Relaxed structures from a DFT study of the bcc Mo(110) / 7.2 N atoms per nm² / hcp Ru(0001) junction

They can include metastable forms and reference structures, such as a clean host or a free molecule. Learned potentials proposed many of the starting structures, and made any amorphous part.

One of the parted halves (Ru75), relaxed in r2SCAN with the first 30 atoms held:
75
Lattice="8.1495 0 0 1.434 11.8578 0 0 0 34" pbc="T T F"
Ru 2.644 1.099 24.497
Ru 5.361 1.099 24.497
Ru 8.077 1.099 24.497
Ru 1.301 3.47 24.497
Ru 4.018 3.47 24.497
Ru 6.734 3.47 24.497
Ru 2.675 5.842 24.497
Ru 5.391 5.842 24.497
Ru 8.108 5.842 24.497
Ru 1.332 8.213 24.497
Ru 4.048 8.213 24.497
Ru 6.765 8.213 24.497
Ru 2.705 10.585 24.497
Ru 5.421 10.585 24.497
Ru 8.138 10.585 24.497
Ru 1.289 1.892 26.618
Ru 4.005 1.892 26.618
Ru 6.722 1.892 26.618
Ru 2.662 4.264 26.618
Ru 5.379 4.264 26.618
Ru 8.095 4.264 26.618
Ru 1.319 6.635 26.618
Ru 4.036 6.635 26.618
Ru 6.752 6.635 26.618
Ru 2.692 9.007 26.618
Ru 5.409 9.007 26.618
Ru 8.125 9.007 26.618
Ru 4.066 11.378 26.618
Ru 6.782 11.378 26.618
Ru 9.499 11.378 26.618
Ru 1.286 1.897 18.2
Ru 4.004 1.895 18.2
Ru 6.721 1.897 18.2
Ru 2.661 4.267 18.2
Ru 5.376 4.269 18.2
Ru 8.093 4.267 18.2
Ru 1.317 6.641 18.201
Ru 4.033 6.639 18.2
Ru 6.75 6.638 18.2
Ru 2.69 9.01 18.2
Ru 5.408 9.011 18.2
Ru 8.123 9.011 18.2
Ru 4.064 11.384 18.2
Ru 6.78 11.382 18.2
Ru 9.497 11.381 18.2
Ru 2.644 1.099 20.237
Ru 5.361 1.099 20.237
Ru 8.077 1.099 20.237
Ru 1.301 3.471 20.238
Ru 4.017 3.471 20.237
Ru 6.734 3.471 20.237
Ru 2.674 5.843 20.237
Ru 5.391 5.842 20.237
Ru 8.107 5.842 20.237
Ru 1.331 8.214 20.237
Ru 4.048 8.214 20.237
Ru 6.764 8.214 20.237
Ru 2.705 10.586 20.237
Ru 5.421 10.586 20.237
Ru 8.138 10.585 20.237
Ru 1.288 1.893 22.375
Ru 4.005 1.894 22.376
Ru 6.721 1.893 22.376
Ru 2.662 4.265 22.376
Ru 5.378 4.265 22.376
Ru 8.095 4.265 22.376
Ru 1.318 6.636 22.376
Ru 4.035 6.637 22.376
Ru 6.752 6.637 22.376
Ru 2.692 9.008 22.376
Ru 5.408 9.008 22.376
Ru 8.124 9.008 22.376
Ru 4.065 11.38 22.376
Ru 6.782 11.38 22.376
Ru 9.498 11.38 22.376

One of the parted halves (Mo71N6), relaxed in r2SCAN with the first 28 atoms held:
77
Lattice="8.1495 0 0 1.434 11.8578 0 0 0 34" pbc="T T F"
Mo 1.506 0.423 6.5
Mo 4.519 1.27 6.5
Mo 7.532 2.117 6.5
Mo 2.396 2.964 6.5
Mo 5.409 3.811 6.5
Mo 8.422 4.658 6.5
Mo 3.285 5.505 6.5
Mo 6.298 6.352 6.5
Mo 1.162 7.199 6.5
Mo 4.175 8.046 6.5
Mo 7.188 8.893 6.5
Mo 2.051 9.74 6.5
Mo 5.064 10.587 6.5
Mo 8.077 11.434 6.5
Mo 0 0 8.745
Mo 3.013 0.847 8.745
Mo 6.026 1.694 8.745
Mo 0.889 2.541 8.745
Mo 3.902 3.388 8.745
Mo 6.915 4.235 8.745
Mo 1.779 5.082 8.745
Mo 4.792 5.929 8.745
Mo 7.805 6.776 8.745
Mo 2.668 7.623 8.745
Mo 5.681 8.47 8.745
Mo 8.694 9.317 8.745
Mo 3.558 10.164 8.745
Mo 6.571 11.011 8.745
Mo 1.504 0.418 10.983
Mo 4.525 1.267 10.984
Mo 7.534 2.13 10.992
Mo 2.39 2.96 10.977
Mo 5.415 3.816 10.977
Mo 8.421 4.646 10.992
Mo 3.28 5.509 10.984
Mo 6.301 6.358 10.983
Mo 1.145 7.212 10.996
Mo 4.174 8.049 10.981
Mo 7.183 8.904 11.008
Mo 2.056 9.73 11.008
Mo 5.065 10.584 10.981
Mo 8.093 11.421 10.996
Mo 3.013 0.856 13.239
Mo 6.046 1.667 13.228
Mo 0.863 2.508 13.236
Mo 3.903 3.388 13.226
Mo 6.942 4.268 13.236
Mo 1.759 5.109 13.228
Mo 4.792 5.92 13.239
Mo 7.814 6.792 13.18
Mo 2.689 7.639 13.23
Mo 6.551 10.995 13.23
Mo 9.574 11.842 13.179
Mo 5.705 8.439 13.252
Mo 3.533 10.194 13.252
Mo 8.694 9.317 13.358
Mo 7.593 2.034 15.379
Mo 2.334 3.114 15.407
Mo 5.47 3.661 15.407
Mo 8.362 4.742 15.38
Mo 4.149 8.12 15.428
Mo 5.091 10.514 15.428
Mo 4.559 1.308 15.464
Mo 3.247 5.468 15.464
Mo 1.41 7.276 15.53
Mo 7.167 8.588 15.523
Mo 2.072 10.046 15.521
Mo 7.829 11.357 15.53
Mo 1.864 0.601 15.648
Mo 5.942 6.175 15.647
N 0.027 0.111 16.119
N 7.778 6.666 16.12
N 2.593 8.45 16.547
N 6.646 10.184 16.548
N 3.011 1.67 16.874
N 4.795 5.106 16.874
Mo 3.902 3.389 17.333

One of the parted halves (NRu75), relaxed in r2SCAN with the first 30 atoms held:
76
Lattice="8.1495 0 0 1.434 11.8578 0 0 0 34" pbc="T T F"
Ru 2.644 1.099 24.497
Ru 5.361 1.099 24.497
Ru 8.077 1.099 24.497
Ru 1.301 3.47 24.497
Ru 4.018 3.47 24.497
Ru 6.734 3.47 24.497
Ru 2.675 5.842 24.497
Ru 5.391 5.842 24.497
Ru 8.108 5.842 24.497
Ru 1.332 8.213 24.497
Ru 4.048 8.213 24.497
Ru 6.765 8.213 24.497
Ru 2.705 10.585 24.497
Ru 5.421 10.585 24.497
Ru 8.138 10.585 24.497
Ru 1.289 1.892 26.618
Ru 4.005 1.892 26.618
Ru 6.722 1.892 26.618
Ru 2.662 4.264 26.618
Ru 5.379 4.264 26.618
Ru 8.095 4.264 26.618
Ru 1.319 6.635 26.618
Ru 4.036 6.635 26.618
Ru 6.752 6.635 26.618
Ru 2.692 9.007 26.618
Ru 5.409 9.007 26.618
Ru 8.125 9.007 26.618
Ru 4.066 11.378 26.618
Ru 6.782 11.378 26.618
Ru 9.499 11.378 26.618
N 5.357 1.098 17.193
Ru 3.928 1.94 18.138
Ru 6.792 1.942 18.134
Ru 6.777 11.287 18.137
Ru 1.285 1.876 18.188
Ru 2.67 4.273 18.191
Ru 8.085 4.264 18.19
Ru 5.38 4.368 18.204
Ru 1.318 6.645 18.201
Ru 4.023 6.616 18.2
Ru 6.753 6.634 18.201
Ru 2.683 9.006 18.201
Ru 5.409 9.02 18.192
Ru 8.135 9.025 18.192
Ru 1.412 11.331 18.21
Ru 3.998 11.335 18.21
Ru 2.651 1.102 20.223
Ru 8.069 1.103 20.223
Ru 1.3 3.467 20.24
Ru 4.02 3.467 20.22
Ru 6.733 3.465 20.221
Ru 2.669 5.845 20.235
Ru 8.111 5.842 20.235
Ru 5.391 5.851 20.242
Ru 1.331 8.211 20.24
Ru 4.049 8.21 20.24
Ru 6.764 8.217 20.239
Ru 2.703 10.576 20.245
Ru 5.422 10.584 20.227
Ru 8.135 10.587 20.228
Ru 5.36 1.1 20.29
Ru 1.288 1.889 22.368
Ru 4.002 1.895 22.376
Ru 6.723 1.895 22.375
Ru 2.663 4.261 22.371
Ru 5.377 4.266 22.389
Ru 8.092 4.26 22.371
Ru 1.317 6.635 22.378
Ru 4.035 6.636 22.378
Ru 6.752 6.637 22.377
Ru 2.692 9.006 22.38
Ru 5.409 9.011 22.375
Ru 8.123 9.013 22.373
Ru 4.064 11.38 22.392
Ru 6.782 11.376 22.374
Ru 9.498 11.38 22.393

One of the parted halves (Mo71N5), relaxed in r2SCAN with the first 28 atoms held:
76
Lattice="8.1495 0 0 1.434 11.8578 0 0 0 34" pbc="T T F"
Mo 1.506 0.423 6.5
Mo 4.519 1.27 6.5
Mo 7.532 2.117 6.5
Mo 2.396 2.964 6.5
Mo 5.409 3.811 6.5
Mo 8.422 4.658 6.5
Mo 3.285 5.505 6.5
Mo 6.298 6.352 6.5
Mo 1.162 7.199 6.5
Mo 4.175 8.046 6.5
Mo 7.188 8.893 6.5
Mo 2.051 9.74 6.5
Mo 5.064 10.587 6.5
Mo 8.077 11.434 6.5
Mo 0 0 8.745
Mo 3.013 0.847 8.745
Mo 6.026 1.694 8.745
Mo 0.889 2.541 8.745
Mo 3.902 3.388 8.745
Mo 6.915 4.235 8.745
Mo 1.779 5.082 8.745
Mo 4.792 5.929 8.745
Mo 7.805 6.776 8.745
Mo 2.668 7.623 8.745
Mo 5.681 8.47 8.745
Mo 8.694 9.317 8.745
Mo 3.558 10.164 8.745
Mo 6.571 11.011 8.745
Mo 1.496 0.413 10.985
Mo 4.511 1.271 10.991
Mo 7.538 2.12 10.985
Mo 2.388 2.969 10.994
Mo 5.42 3.797 10.983
Mo 8.409 4.677 11.002
Mo 3.291 5.499 10.989
Mo 6.287 6.367 10.984
Mo 1.166 7.187 10.987
Mo 4.167 8.054 10.988
Mo 7.193 8.88 11.011
Mo 2.043 9.738 10.978
Mo 5.062 10.579 10.982
Mo 8.064 11.447 10.988
Mo 0.029 0.02 13.208
Mo 0.861 2.545 13.203
Mo 3.915 3.376 13.233
Mo 6.951 4.249 13.227
Mo 4.801 5.932 13.188
Mo 2.682 7.616 13.222
Mo 8.67 9.298 13.231
Mo 3.535 10.158 13.217
Mo 6.59 11.002 13.216
Mo 3.024 0.814 13.252
Mo 6.02 1.71 13.278
Mo 1.793 5.08 13.284
Mo 7.81 6.777 13.287
Mo 5.675 8.484 13.294
Mo 8.166 11.445 15.345
Mo 1.412 0.475 15.427
Mo 2.412 2.825 15.382
Mo 5.411 3.93 15.386
Mo 4.186 7.942 15.375
Mo 2.011 9.717 15.432
Mo 4.579 1.126 15.544
Mo 3.263 5.556 15.482
Mo 6.312 6.412 15.473
Mo 1.124 7.249 15.468
Mo 7.42 2.187 15.563
Mo 8.572 4.537 15.577
Mo 4.896 10.567 15.552
Mo 7.147 9.058 15.662
N 6.636 10.891 16.47
N 7.669 7.339 16.572
N 3.274 10.645 16.581
N 5.694 2.368 16.76
N 2.15 4.396 16.769
Mo 3.913 3.341 17.246

One of the parted halves (N2Ru75), relaxed in r2SCAN with the first 30 atoms held:
77
Lattice="8.1495 0 0 1.434 11.8578 0 0 0 34" pbc="T T F"
Ru 2.644 1.099 24.497
Ru 5.361 1.099 24.497
Ru 8.077 1.099 24.497
Ru 1.301 3.47 24.497
Ru 4.018 3.47 24.497
Ru 6.734 3.47 24.497
Ru 2.675 5.842 24.497
Ru 5.391 5.842 24.497
Ru 8.108 5.842 24.497
Ru 1.332 8.213 24.497
Ru 4.048 8.213 24.497
Ru 6.765 8.213 24.497
Ru 2.705 10.585 24.497
Ru 5.421 10.585 24.497
Ru 8.138 10.585 24.497
Ru 1.289 1.892 26.618
Ru 4.005 1.892 26.618
Ru 6.722 1.892 26.618
Ru 2.662 4.264 26.618
Ru 5.379 4.264 26.618
Ru 8.095 4.264 26.618
Ru 1.319 6.635 26.618
Ru 4.036 6.635 26.618
Ru 6.752 6.635 26.618
Ru 2.692 9.007 26.618
Ru 5.409 9.007 26.618
Ru 8.125 9.007 26.618
Ru 4.066 11.378 26.618
Ru 6.782 11.378 26.618
Ru 9.499 11.378 26.618
N 1.293 3.482 17.183
N 8.127 10.577 17.173
Ru 1.293 1.815 18.135
Ru 2.726 4.315 18.13
Ru 8.014 4.324 18.138
Ru 8.113 8.923 18.136
Ru 1.411 11.412 18.137
Ru 6.704 11.413 18.142
Ru 4.068 1.852 18.2
Ru 6.661 1.944 18.213
Ru 5.369 4.239 18.187
Ru 4.024 6.633 18.193
Ru 6.76 6.649 18.187
Ru 1.327 6.733 18.198
Ru 2.759 8.963 18.208
Ru 5.344 8.975 18.21
Ru 4.069 11.386 18.187
Ru 2.643 1.1 20.235
Ru 5.365 1.083 20.223
Ru 8.082 1.093 20.202
Ru 4.009 3.478 20.22
Ru 6.744 3.483 20.224
Ru 2.674 5.835 20.223
Ru 5.392 5.836 20.244
Ru 8.111 5.842 20.227
Ru 1.33 8.225 20.23
Ru 4.051 8.206 20.244
Ru 6.76 8.22 20.228
Ru 2.7 10.591 20.227
Ru 5.429 10.583 20.229
Ru 1.304 3.472 20.289
Ru 8.142 10.585 20.297
Ru 1.285 1.885 22.371
Ru 4.009 1.89 22.387
Ru 6.721 1.894 22.409
Ru 2.664 4.264 22.375
Ru 5.38 4.26 22.369
Ru 8.094 4.267 22.377
Ru 1.318 6.642 22.388
Ru 4.032 6.63 22.376
Ru 6.755 6.637 22.37
Ru 2.692 9.009 22.394
Ru 5.406 9.008 22.395
Ru 8.125 9.003 22.377
Ru 4.065 11.381 22.366
Ru 6.781 11.381 22.382
Ru 9.503 11.386 22.376
